Relaxed structures from a DFT study of an adlayer of EtCp on Co/Si-terminated CoSi(100)

They can include metastable forms and reference structures, such as a clean host or a free molecule. Learned potentials proposed many of the starting structures, and made any amorphous part.

A slab (C28Co48H36Si48), relaxed in rev-vdW-DF2 with the first 48 atoms held:
160
Lattice="12.4992 0 0 -3.1248 9.3744 0 0 0 27.5" pbc="T T F"
Co 0 2.219 6
Co 6.25 2.219 6
Co 3.125 5.344 6
Co 9.374 5.344 6
Co 0 8.469 6
Co 6.25 8.469 6
Si 0.983 0 6.055
Si 7.232 0 6.055
Si 4.107 3.125 6.055
Si 10.357 3.125 6.055
Si 0.983 6.25 6.055
Si 7.232 6.25 6.055
Si 4.687 0.58 6.874
Si 10.937 0.58 6.874
Co 2.468 1.562 6.929
Co 8.718 1.562 6.929
Si 1.562 3.704 6.874
Si 7.812 3.704 6.874
Co -0.657 4.687 6.929
Co 5.593 4.687 6.929
Si -1.562 6.829 6.874
Si 4.687 6.829 6.874
Co 2.468 7.812 6.929
Co 8.718 7.812 6.929
Co 4.687 2.468 8.21
Co 10.937 2.468 8.21
Co 1.562 5.593 8.21
Co 7.812 5.593 8.21
Co -1.562 8.718 8.21
Co 4.687 8.718 8.21
Si 0.58 1.562 8.264
Si 6.829 1.562 8.264
Si 3.704 4.687 8.264
Si 9.954 4.687 8.264
Si 0.58 7.812 8.264
Si 6.829 7.812 8.264
Co 5.344 0 9.138
Co 11.594 0 9.138
Si 3.125 0.983 9.084
Si 9.374 0.983 9.084
Co 2.219 3.125 9.138
Co 8.469 3.125 9.138
Si 0 4.107 9.084
Si 6.25 4.107 9.084
Co -0.906 6.25 9.138
Co 5.344 6.25 9.138
Si 3.125 7.232 9.084
Si 9.374 7.232 9.084
Co 0.021 2.229 10.422
Co 6.263 2.233 10.418
Co 3.15 5.347 10.417
Co 9.39 5.344 10.418
Co 0.011 8.472 10.42
Co 6.265 8.465 10.417
Si 4.117 3.138 10.495
Si 10.361 3.131 10.488
Si 7.23 6.234 10.5
Si 0.986 6.253 10.479
Si -2.142 9.362 10.493
Si 4.108 9.359 10.48
Si 4.689 0.582 11.283
Si 10.953 0.569 11.281
Co 8.735 1.542 11.302
Co 2.479 1.56 11.315
Si 1.599 3.685 11.318
Si 7.825 3.675 11.345
Co -0.648 4.679 11.331
Si -1.554 6.797 11.343
Si 4.7 6.797 11.341
Co 2.466 7.779 11.315
Co 8.722 7.763 11.325
Co 5.606 4.671 11.363
Co 4.749 2.509 12.609
Co 11.013 2.497 12.6
Co 1.622 5.591 12.569
Co 7.857 5.569 12.607
Co -1.556 8.688 12.591
Co 4.694 8.703 12.573
Si 0.628 1.522 12.823
Si 6.85 1.549 12.768
Si 9.961 4.651 12.841
Si 6.841 7.768 12.845
Si 3.718 4.639 12.853
Si 0.588 7.775 12.858
Si 3.217 0.897 13.425
Si 9.487 0.871 13.405
Si 0.133 4.04 13.429
Co 8.456 9.337 13.356
Co 2.196 9.356 13.351
Co 8.52 2.954 13.519
Co -0.842 6.108 13.534
Co 5.384 6.147 13.515
Co 2.221 2.98 13.606
Si 3.149 7.199 13.557
Si 9.404 7.181 13.591
Si 6.397 4.06 13.665
H 7.739 1.437 15.396
C -1.73 5.933 15.407
C 4.491 5.987 15.382
H 1.242 1.8 15.528
C 7.799 2.525 15.477
C 3.265 6.832 15.532
H 5.564 2.789 15.645
H 4.435 4.926 15.63
H 10.693 4.868 15.616
C -0.584 6.738 15.649
C 9.575 6.825 15.565
C 5.597 6.852 15.618
H 5.693 0.465 15.7
C 1.872 2.685 15.679
C 6.536 3.298 15.671
H 11.652 0.089 15.806
H 10.842 2.843 15.775
H 0.414 6.344 15.822
H 6.623 6.528 15.771
H 2.347 6.351 15.881
H 8.646 6.386 15.939
C -1.035 8.035 16.117
C 3.713 8.087 16.131
C 5.089 8.122 16.094
H 3.835 1.66 16.152
H 0.247 4.179 16.213
C -2.407 8.063 16.157
C 8.779 3.106 16.336
C 3.141 2.467 16.379
C 1.251 3.8 16.404
H -0.387 8.862 16.41
H 5.719 8.958 16.4
H 10.093 1.459 16.502
C 10.15 2.558 16.592
C 2.747 9.143 16.558
C 9.192 9.142 16.647
C 6.822 4.237 16.714
H 1.773 8.664 16.748
H 0.403 0.652 16.941
C 8.168 4.162 17.056
H 6.099 4.91 17.168
C 3.276 3.407 17.372
C 2.089 4.242 17.4
H 7.254 1.079 17.649
H 7.707 7.808 17.561
C 6.298 0.558 17.798
H 8.662 4.788 17.799
C 8.333 8.671 17.831
C 10.74 2.952 17.945
H 10.878 4.042 18.022
H 5.541 1.311 18.061
H -0.77 2.495 18.085
H 4.125 3.51 18.05
H 0.927 5.89 18.114
H 10.793 0.095 18.191
C 1.836 5.333 18.397
H 2.669 6.062 18.375
H 8.98 8.369 18.668
H 3.289 9.251 18.654
H 10.086 2.636 18.773
C 1.68 4.8 19.829
H 0.829 4.106 19.894
H 2.58 4.253 20.148
H 1.511 5.621 20.542

A slab (C28Co48H36Si48), relaxed in rev-vdW-DF2 with the first 48 atoms held:
160
Lattice="12.4992 0 0 -3.1248 9.3744 0 0 0 27.5" pbc="T T F"
Co 0 2.219 6
Co 6.25 2.219 6
Co 3.125 5.344 6
Co 9.374 5.344 6
Co 0 8.469 6
Co 6.25 8.469 6
Si 0.983 0 6.055
Si 7.232 0 6.055
Si 4.107 3.125 6.055
Si 10.357 3.125 6.055
Si 0.983 6.25 6.055
Si 7.232 6.25 6.055
Si 4.687 0.58 6.874
Si 10.937 0.58 6.874
Co 2.468 1.562 6.929
Co 8.718 1.562 6.929
Si 1.562 3.704 6.874
Si 7.812 3.704 6.874
Co -0.657 4.687 6.929
Co 5.593 4.687 6.929
Si -1.562 6.829 6.874
Si 4.687 6.829 6.874
Co 2.468 7.812 6.929
Co 8.718 7.812 6.929
Co 4.687 2.468 8.21
Co 10.937 2.468 8.21
Co 1.562 5.593 8.21
Co 7.812 5.593 8.21
Co -1.562 8.718 8.21
Co 4.687 8.718 8.21
Si 0.58 1.562 8.264
Si 6.829 1.562 8.264
Si 3.704 4.687 8.264
Si 9.954 4.687 8.264
Si 0.58 7.812 8.264
Si 6.829 7.812 8.264
Co 5.344 0 9.138
Co 11.594 0 9.138
Si 3.125 0.983 9.084
Si 9.374 0.983 9.084
Co 2.219 3.125 9.138
Co 8.469 3.125 9.138
Si 0 4.107 9.084
Si 6.25 4.107 9.084
Co -0.906 6.25 9.138
Co 5.344 6.25 9.138
Si 3.125 7.232 9.084
Si 9.374 7.232 9.084
Co 0.019 2.22 10.417
Co 6.269 2.221 10.418
Co 3.137 5.343 10.418
Co 9.386 5.342 10.418
Co 0.016 8.479 10.421
Co 6.264 8.478 10.42
Si 0.99 0.008 10.492
Si 7.239 0.009 10.493
Si 4.108 3.12 10.489
Si 10.357 3.119 10.488
Si 0.983 6.235 10.487
Si 7.232 6.234 10.487
Si 4.707 0.555 11.332
Si 10.955 0.553 11.328
Co 2.482 1.55 11.346
Co 8.729 1.55 11.347
Si 1.573 3.674 11.338
Si 7.822 3.673 11.343
Co -0.657 4.646 11.32
Co 5.593 4.647 11.323
Si -1.554 6.827 11.281
Si 4.694 6.827 11.284
Co 2.484 7.803 11.307
Co 8.734 7.801 11.304
Co 4.739 2.457 12.589
Co 10.985 2.453 12.584
Co 1.567 5.571 12.584
Co 7.817 5.572 12.585
Co -1.491 8.76 12.614
Co 4.755 8.76 12.614
Si 0.587 1.522 12.828
Si 6.835 1.524 12.832
Si 0.615 7.781 12.794
Si 6.861 7.781 12.79
Si 3.713 4.65 12.852
Si 9.961 4.647 12.852
Co -0.925 6.223 13.351
Co 5.321 6.224 13.358
Si 3.226 7.137 13.415
Si 9.479 7.135 13.407
Si 3.26 0.926 13.536
Si 9.51 0.919 13.538
Co 2.268 3.001 13.519
Co 8.521 2.996 13.527
Si 0.018 4.061 13.57
Si 6.272 4.072 13.584
Co 2.222 9.224 13.564
Co 8.476 9.224 13.551
C 1.369 2.812 15.374
C 7.608 2.813 15.379
H 1.476 7.666 15.425
H 7.775 7.653 15.398
C 0.149 3.662 15.541
C 7.83 8.741 15.502
C 1.562 8.754 15.521
H 1.326 1.746 15.584
H 7.531 1.745 15.572
C 8.754 3.614 15.627
C 2.485 3.657 15.619
C 6.412 3.7 15.554
H 9.747 3.21 15.815
H 3.495 3.292 15.792
H 5.389 6.369 15.808
H -0.528 6.687 15.765
H 5.605 9.027 15.815
H -0.773 3.194 15.899
H 5.486 3.247 15.923
H -0.65 9.104 15.858
C 9.735 0.027 16.015
C 3.492 0.08 16.038
C 0.614 4.909 16.147
C 1.99 4.932 16.104
C 8.301 4.904 16.118
C 6.928 4.932 16.166
H 3.695 8.95 16.191
H -2.551 8.98 16.198
C 2.666 9.295 16.275
C 8.911 9.298 16.277
H 8.955 5.723 16.421
H 2.623 5.766 16.406
C -0.349 5.961 16.596
C 6.035 6.022 16.655
H -1.327 5.479 16.769
H 6.63 6.892 16.965
C 3.882 0.936 17.069
C 10.092 0.874 17.064
C 11.52 0.842 17.181
C 5.309 0.867 17.169
H 8.186 1.672 17.647
H 4.514 4.719 17.555
H 1.963 1.621 17.732
H 1.028 7.244 17.723
C 5.138 5.584 17.821
H -0.405 1.434 17.896
H 5.91 1.452 17.868
C 0.079 6.706 17.861
C 9.195 1.546 18.062
C 3.013 1.662 18.055
H 3.278 2.733 18.095
H 4.468 6.402 18.128
H -0.683 7.443 18.152
H 9.566 2.561 18.29
H 5.753 5.301 18.689
H 0.208 5.996 18.692
H 5.57 9.106 19.169
C 9.11 0.732 19.364
H 2.837 0.017 19.486
C 3.14 1.074 19.47
H 10.104 0.599 19.816
H 4.177 1.128 19.832
H 8.464 1.236 20.099
H 2.503 1.625 20.177

A slab (C35Co48H45Si48), relaxed in rev-vdW-DF2 with the first 48 atoms held:
176
Lattice="12.4992 0 0 -3.1248 9.3744 0 0 0 27.5" pbc="T T F"
Co 0 2.219 6
Co 6.25 2.219 6
Co 3.125 5.344 6
Co 9.374 5.344 6
Co 0 8.469 6
Co 6.25 8.469 6
Si 0.983 0 6.055
Si 7.232 0 6.055
Si 4.107 3.125 6.055
Si 10.357 3.125 6.055
Si 0.983 6.25 6.055
Si 7.232 6.25 6.055
Si 4.687 0.58 6.874
Si 10.937 0.58 6.874
Co 2.468 1.562 6.929
Co 8.718 1.562 6.929
Si 1.562 3.704 6.874
Si 7.812 3.704 6.874
Co -0.657 4.687 6.929
Co 5.593 4.687 6.929
Si -1.562 6.829 6.874
Si 4.687 6.829 6.874
Co 2.468 7.812 6.929
Co 8.718 7.812 6.929
Co 4.687 2.468 8.21
Co 10.937 2.468 8.21
Co 1.562 5.593 8.21
Co 7.812 5.593 8.21
Co -1.562 8.718 8.21
Co 4.687 8.718 8.21
Si 0.58 1.562 8.264
Si 6.829 1.562 8.264
Si 3.704 4.687 8.264
Si 9.954 4.687 8.264
Si 0.58 7.812 8.264
Si 6.829 7.812 8.264
Co 5.344 0 9.138
Co 11.594 0 9.138
Si 3.125 0.983 9.084
Si 9.374 0.983 9.084
Co 2.219 3.125 9.138
Co 8.469 3.125 9.138
Si 0 4.107 9.084
Si 6.25 4.107 9.084
Co -0.906 6.25 9.138
Co 5.344 6.25 9.138
Si 3.125 7.232 9.084
Si 9.374 7.232 9.084
Co 0.018 2.22 10.416
Co 6.263 2.226 10.413
Co 3.143 5.353 10.412
Co 9.38 5.352 10.418
Co 0.015 8.467 10.409
Co 6.266 8.471 10.419
Si 4.117 3.108 10.499
Si 10.356 3.129 10.468
Si 7.233 6.241 10.51
Si 0.987 6.26 10.486
Si -2.141 9.356 10.494
Si 4.105 9.368 10.484
Si 4.687 0.55 11.348
Si 10.959 0.561 11.297
Co 2.485 1.518 11.314
Co 8.72 1.54 11.306
Si 1.575 3.706 11.277
Co -0.645 4.675 11.304
Co 5.614 4.662 11.342
Si -1.562 6.787 11.346
Si 4.691 6.82 11.318
Co 2.475 7.804 11.334
Si 7.815 3.664 11.357
Co 8.72 7.783 11.364
Co 4.727 2.454 12.609
Co 10.972 2.49 12.552
Co 1.637 5.642 12.591
Co 7.851 5.556 12.621
Co -1.531 8.682 12.584
Co 4.727 8.729 12.593
Si 0.614 1.539 12.796
Si 6.823 1.526 12.802
Si 3.742 4.649 12.752
Si 9.951 4.632 12.796
Si 0.576 7.776 12.802
Si 6.865 7.749 12.869
Co 2.212 3.1 13.346
Si 9.505 0.861 13.415
Si 0.13 4.016 13.412
Co -0.863 6.071 13.536
Co 5.333 6.167 13.458
Co 8.492 9.336 13.457
Si 3.15 0.977 13.595
Co 8.526 2.909 13.554
Si 3.251 7.188 13.603
Si 9.482 7.17 13.633
Co 2.197 9.257 13.559
Si 6.35 4.091 13.688
H 5.17 5.916 15.107
H 9.229 9.189 15.126
H 7.054 1.404 15.186
C 7.401 2.435 15.255
H 10.45 4.51 15.256
C -1.829 5.578 15.334
C 4.124 6.445 15.308
H 0.886 7.786 15.298
C 1.044 8.868 15.27
H 2.822 4.583 15.406
C 11.426 0.328 15.505
C 2.99 0.409 15.512
C 6.427 3.528 15.613
C 9.544 6.544 15.594
H -1.131 9.346 15.633
H 8.528 6.148 15.693
C 8.652 2.78 15.821
H 5.389 3.26 15.842
H 6.97 7.926 15.811
C 5.279 0.136 15.873
H 9.509 2.118 15.91
C 3.19 5.471 15.922
H 3.119 9.044 16.013
H 0.248 5.542 16.147
C -0.715 6.049 16.075
H -0.117 2.266 16.156
C 7.334 8.873 16.201
H 4.99 8.305 16.266
C 11.694 1.452 16.384
C 4.332 7.445 16.368
C 3.447 1.361 16.526
C 7.145 4.333 16.616
C -2.455 7.414 16.64
C 4.807 1.219 16.679
H 2.149 3.059 16.699
C 8.449 3.905 16.686
H 6.425 6.329 16.863
C -1.126 7.137 16.911
C 2.856 5.905 17.175
H 9.459 8.178 17.152
C 2.543 2.236 17.327
H 9.217 4.335 17.326
C 10.178 0.074 17.417
H 5.437 1.784 17.365
C 10.957 1.285 17.549
C 6.542 5.406 17.456
C 3.574 7.127 17.468
H 1.649 1.644 17.593
H 0.707 7.983 17.624
H 5.506 5.122 17.714
H 2.153 5.416 17.849
H -1.081 4.065 17.862
C -0.316 7.798 17.985
H -0.758 8.783 18.211
H 6.36 9.074 18.172
H 4.039 3.46 18.353
H 8.339 6.12 18.475
C 3.197 2.794 18.591
H 0.269 3.213 18.635
C -0.804 3.434 18.721
C 7.334 5.742 18.719
C 3.461 7.922 18.734
H 4.202 8.738 18.715
C 10.868 2.157 18.764
H 2.473 8.42 18.769
H 9.803 2.415 18.925
H 0.244 6.009 19.112
H 3.576 1.976 19.224
H 2.478 3.374 19.187
H 6.823 6.527 19.295
C -0.253 6.975 19.279
H 7.448 4.858 19.365
H -0.954 4.026 19.635
H 11.152 1.561 19.653
H -1.264 6.768 19.663
H 4.624 6.595 20.024
C 3.636 7.079 20.003
H 2.876 6.287 20.064
H 0.307 7.516 20.056
H 3.542 7.702 20.905

A slab (C35Co48H45Si48), relaxed in rev-vdW-DF2 with the first 48 atoms held:
176
Lattice="12.4992 0 0 -3.1248 9.3744 0 0 0 27.5" pbc="T T F"
Co 0 2.219 6
Co 6.25 2.219 6
Co 3.125 5.344 6
Co 9.374 5.344 6
Co 0 8.469 6
Co 6.25 8.469 6
Si 0.983 0 6.055
Si 7.232 0 6.055
Si 4.107 3.125 6.055
Si 10.357 3.125 6.055
Si 0.983 6.25 6.055
Si 7.232 6.25 6.055
Si 4.687 0.58 6.874
Si 10.937 0.58 6.874
Co 2.468 1.562 6.929
Co 8.718 1.562 6.929
Si 1.562 3.704 6.874
Si 7.812 3.704 6.874
Co -0.657 4.687 6.929
Co 5.593 4.687 6.929
Si -1.562 6.829 6.874
Si 4.687 6.829 6.874
Co 2.468 7.812 6.929
Co 8.718 7.812 6.929
Co 4.687 2.468 8.21
Co 10.937 2.468 8.21
Co 1.562 5.593 8.21
Co 7.812 5.593 8.21
Co -1.562 8.718 8.21
Co 4.687 8.718 8.21
Si 0.58 1.562 8.264
Si 6.829 1.562 8.264
Si 3.704 4.687 8.264
Si 9.954 4.687 8.264
Si 0.58 7.812 8.264
Si 6.829 7.812 8.264
Co 5.344 0 9.138
Co 11.594 0 9.138
Si 3.125 0.983 9.084
Si 9.374 0.983 9.084
Co 2.219 3.125 9.138
Co 8.469 3.125 9.138
Si 0 4.107 9.084
Si 6.25 4.107 9.084
Co -0.906 6.25 9.138
Co 5.344 6.25 9.138
Si 3.125 7.232 9.084
Si 9.374 7.232 9.084
Co 0.014 2.22 10.417
Co 6.265 2.223 10.412
Co 3.143 5.352 10.411
Co 9.385 5.36 10.418
Co 0.013 8.462 10.412
Co 6.271 8.476 10.418
Si 4.116 3.104 10.49
Si 10.356 3.13 10.469
Si 0.988 6.261 10.487
Si 7.236 6.252 10.506
Si -2.143 9.349 10.501
Si 4.109 9.369 10.485
Si 4.687 0.536 11.348
Si 10.95 0.565 11.313
Co 2.485 1.509 11.309
Co 8.722 1.545 11.318
Si 1.578 3.705 11.27
Si 7.819 3.668 11.345
Co -0.646 4.68 11.306
Co 5.618 4.659 11.33
Si 4.698 6.825 11.307
Co 2.48 7.798 11.335
Si -1.558 6.79 11.358
Co 8.721 7.795 11.375
Co 4.718 2.436 12.586
Co 10.969 2.502 12.559
Co 1.64 5.639 12.593
Co 7.856 5.57 12.606
Co -1.525 8.676 12.602
Co 4.741 8.73 12.591
Si 3.743 4.646 12.736
Si 0.619 1.538 12.771
Si 6.818 1.514 12.782
Si 9.951 4.645 12.797
Si 0.58 7.77 12.821
Si 6.877 7.771 12.905
Co 2.222 3.092 13.336
Si 0.135 4.011 13.401
Co 5.351 6.162 13.426
Si 9.498 0.905 13.459
Co 8.485 2.958 13.546
Co 8.493 9.358 13.481
Si 3.166 0.965 13.617
Si 6.35 4.079 13.609
Co -0.864 6.054 13.574
Si 3.283 7.175 13.596
Si 9.46 7.176 13.648
Co 2.235 9.234 13.556
H 5.221 5.86 15.055
H 9.349 9.142 15.188
H 7.347 1.536 15.296
H 10.317 4.47 15.257
H 2.788 4.648 15.341
C 10.58 5.53 15.32
C 4.207 6.424 15.299
H 0.908 7.747 15.282
C 1.112 8.821 15.263
C 7.467 2.61 15.446
C 11.701 0.519 15.476
H 5.27 3.074 15.54
C 6.276 3.511 15.537
C 3.103 0.406 15.55
H 0.557 2.317 15.613
C 9.504 6.555 15.593
H 2.1 0 15.721
H 8.476 6.201 15.746
C 5.399 0.031 15.833
C 3.23 5.48 15.89
C -0.261 1.739 16.043
C -0.75 5.974 15.99
H 3.221 8.893 15.956
H 0.171 5.398 16.086
C 8.43 3.125 16.331
H 5.215 8.178 16.313
H 7.051 8.483 16.34
C 10.7 0.057 16.43
C 4.518 7.349 16.405
H 9.404 2.67 16.509
C 3.64 1.329 16.559
C 6.595 4.451 16.591
C -2.411 7.418 16.614
C 4.994 1.122 16.669
H 2.453 3.094 16.754
C -1.09 7.088 16.838
H 5.919 5.223 16.96
C 7.878 4.22 17.067
C 2.969 5.86 17.176
H 9.551 8.199 17.151
H 5.668 1.669 17.328
C 11.631 1.989 17.258
C 2.814 2.258 17.382
C 10.665 0.935 17.491
C 3.773 7.012 17.512
H 0.812 7.765 17.569
H 1.896 1.722 17.68
H 0.315 3.663 17.822
H 9.521 5.305 17.901
H 2.258 5.386 17.855
C -0.227 7.664 17.92
H 7.508 6.82 18.125
H 7.737 0.232 18.234
C -0.564 3.113 18.199
H 11.108 3.845 18.197
C 8.545 4.905 18.223
H -0.58 8.678 18.17
H 4.39 3.437 18.339
H 10.026 0.863 18.369
C 3.532 2.805 18.615
C 3.675 7.731 18.824
C 7.722 6.024 18.854
H 2.655 8.154 18.911
H 8.779 4.138 18.986
H 0.129 5.785 18.988
H 5.722 8.439 18.985
C 4.699 8.841 19.02
H 3.902 1.982 19.247
H 2.85 3.417 19.223
H 6.758 5.651 19.234
C -0.247 6.799 19.19
C -0.317 2.657 19.642
H -1.271 6.703 19.584
H 3.752 6.993 19.643
H 0.521 1.945 19.695
H 8.264 6.48 19.696
H 0.382 7.244 19.976
H 4.561 9.339 19.991
H 11.296 2.156 20.058
H -0.081 3.513 20.294

A slab (C35Co48H45Si48), relaxed in rev-vdW-DF2 with the first 48 atoms held:
176
Lattice="12.4992 0 0 -3.1248 9.3744 0 0 0 27.5" pbc="T T F"
Co 0 2.219 6
Co 6.25 2.219 6
Co 3.125 5.344 6
Co 9.374 5.344 6
Co 0 8.469 6
Co 6.25 8.469 6
Si 0.983 0 6.055
Si 7.232 0 6.055
Si 4.107 3.125 6.055
Si 10.357 3.125 6.055
Si 0.983 6.25 6.055
Si 7.232 6.25 6.055
Si 4.687 0.58 6.874
Si 10.937 0.58 6.874
Co 2.468 1.562 6.929
Co 8.718 1.562 6.929
Si 1.562 3.704 6.874
Si 7.812 3.704 6.874
Co -0.657 4.687 6.929
Co 5.593 4.687 6.929
Si -1.562 6.829 6.874
Si 4.687 6.829 6.874
Co 2.468 7.812 6.929
Co 8.718 7.812 6.929
Co 4.687 2.468 8.21
Co 10.937 2.468 8.21
Co 1.562 5.593 8.21
Co 7.812 5.593 8.21
Co -1.562 8.718 8.21
Co 4.687 8.718 8.21
Si 0.58 1.562 8.264
Si 6.829 1.562 8.264
Si 3.704 4.687 8.264
Si 9.954 4.687 8.264
Si 0.58 7.812 8.264
Si 6.829 7.812 8.264
Co 5.344 0 9.138
Co 11.594 0 9.138
Si 3.125 0.983 9.084
Si 9.374 0.983 9.084
Co 2.219 3.125 9.138
Co 8.469 3.125 9.138
Si 0 4.107 9.084
Si 6.25 4.107 9.084
Co -0.906 6.25 9.138
Co 5.344 6.25 9.138
Si 3.125 7.232 9.084
Si 9.374 7.232 9.084
Co 0.026 2.229 10.41
Co 6.252 2.23 10.426
Co 3.145 5.35 10.416
Co 9.384 5.338 10.416
Co 0.022 8.483 10.409
Co 6.266 8.466 10.419
Si 7.228 0.003 10.467
Si 4.111 3.121 10.524
Si 10.36 3.137 10.483
Si 0.985 6.245 10.479
Si 7.23 6.222 10.503
Si -2.127 9.369 10.485
Si 10.965 0.573 11.265
Co 8.726 1.547 11.292
Co 2.494 1.554 11.346
Si 1.572 3.704 11.312
Co -0.649 4.674 11.332
Si -1.563 6.8 11.328
Si 4.708 6.803 11.309
Co 2.47 7.794 11.309
Co 8.738 7.761 11.313
Si 4.694 0.552 11.365
Si 7.807 3.661 11.355
Co 5.588 4.658 11.38
Co 4.715 8.736 12.549
Co 11.008 2.498 12.572
Co 7.833 5.542 12.602
Co 1.608 5.61 12.584
Co -1.513 8.715 12.573
Co 4.731 2.444 12.66
Si 0.619 1.521 12.769
Si 6.824 1.512 12.825
Si 9.939 4.646 12.824
Si 0.573 7.776 12.793
Si 6.871 7.761 12.79
Si 3.749 4.631 12.909
Co 8.476 9.33 13.339
Si 9.511 0.848 13.357
Si 3.248 7.118 13.431
Co 8.551 2.902 13.522
Co 2.191 3.066 13.455
Co -0.924 6.136 13.49
Co 5.356 6.213 13.489
Si 0.098 4.059 13.564
Si 9.463 7.232 13.564
Co 2.256 9.165 13.561
Si 3.182 0.979 13.671
Si 6.383 4.056 13.737
H 2.041 2.998 15.136
H 6.005 6.051 15.21
H 0.741 7.665 15.195
H 7.248 1.385 15.273
C 7.587 2.422 15.288
C 0.944 3.422 15.282
C 1.075 8.702 15.253
H -1.488 5.326 15.354
H 8.494 6.17 15.497
C 5.172 6.75 15.506
C 9.332 6.881 15.525
C 3.218 0.42 15.585
H -0.109 1.429 15.623
H 9.766 2.145 15.743
C 8.896 2.799 15.7
C 6.645 3.52 15.731
C -1.809 6.32 15.71
H 6.34 8.669 15.748
H 2.185 0.148 15.826
C 2.327 9.086 15.786
H 3.184 8.435 15.892
C 0.124 2.424 16.009
H 1.556 5.492 15.988
H 5.642 3.241 16.069
C 5.587 7.984 16.141
C 1.019 4.573 16.212
H 3.685 5.216 16.218
C 4.171 6.173 16.392
C 3.941 1.286 16.533
C 8.777 3.951 16.542
C 9.241 7.968 16.495
C 5.247 0.869 16.609
H 3.46 3.354 16.662
C 7.46 4.338 16.654
C -1.184 7.05 16.703
H 8.347 8.572 16.656
H 9.61 4.404 17.075
H -0.167 6.911 17.063
H 6.02 1.325 17.223
C -0.266 2.944 17.219
C -2.076 8.052 17.208
C 3.354 2.44 17.275
C 0.302 4.274 17.335
H 6.906 6.322 17.324
C 4.915 8.124 17.346
H 2.269 2.293 17.386
C 4.026 6.991 17.491
C 6.966 5.287 17.703
H 8.606 0.749 17.855
H 11.287 1.21 18.03
H 5.929 5.023 17.957
H 0.889 0.543 18.242
H 10.351 2.684 18.222
H 0.15 4.937 18.188
C 11.38 2.284 18.265
H 3.343 6.835 18.329
C -1.737 8.945 18.363
H -0.652 9.146 18.352
C 5.095 9.217 18.354
C 3.983 2.701 18.645
H 5.059 2.921 18.571
H 7.241 0.113 18.788
H 8.84 5.679 18.769
C 7.831 5.287 18.967
H 3.499 3.564 19.125
H 7.041 8.566 19.098
H 3.865 1.827 19.304
H 7.937 4.271 19.38
C 6.044 8.815 19.493
C -0.59 2.471 19.692
H 7.376 5.927 19.738
C -2.12 8.327 19.715
H 0.451 2.127 19.787
H 9.294 8.158 19.78
H -1.624 7.354 19.856
H -0.617 3.53 19.988
H 5.667 7.928 20.023
H 9.281 0.256 20.226
H 11.297 1.909 20.412
H -1.824 8.984 20.546
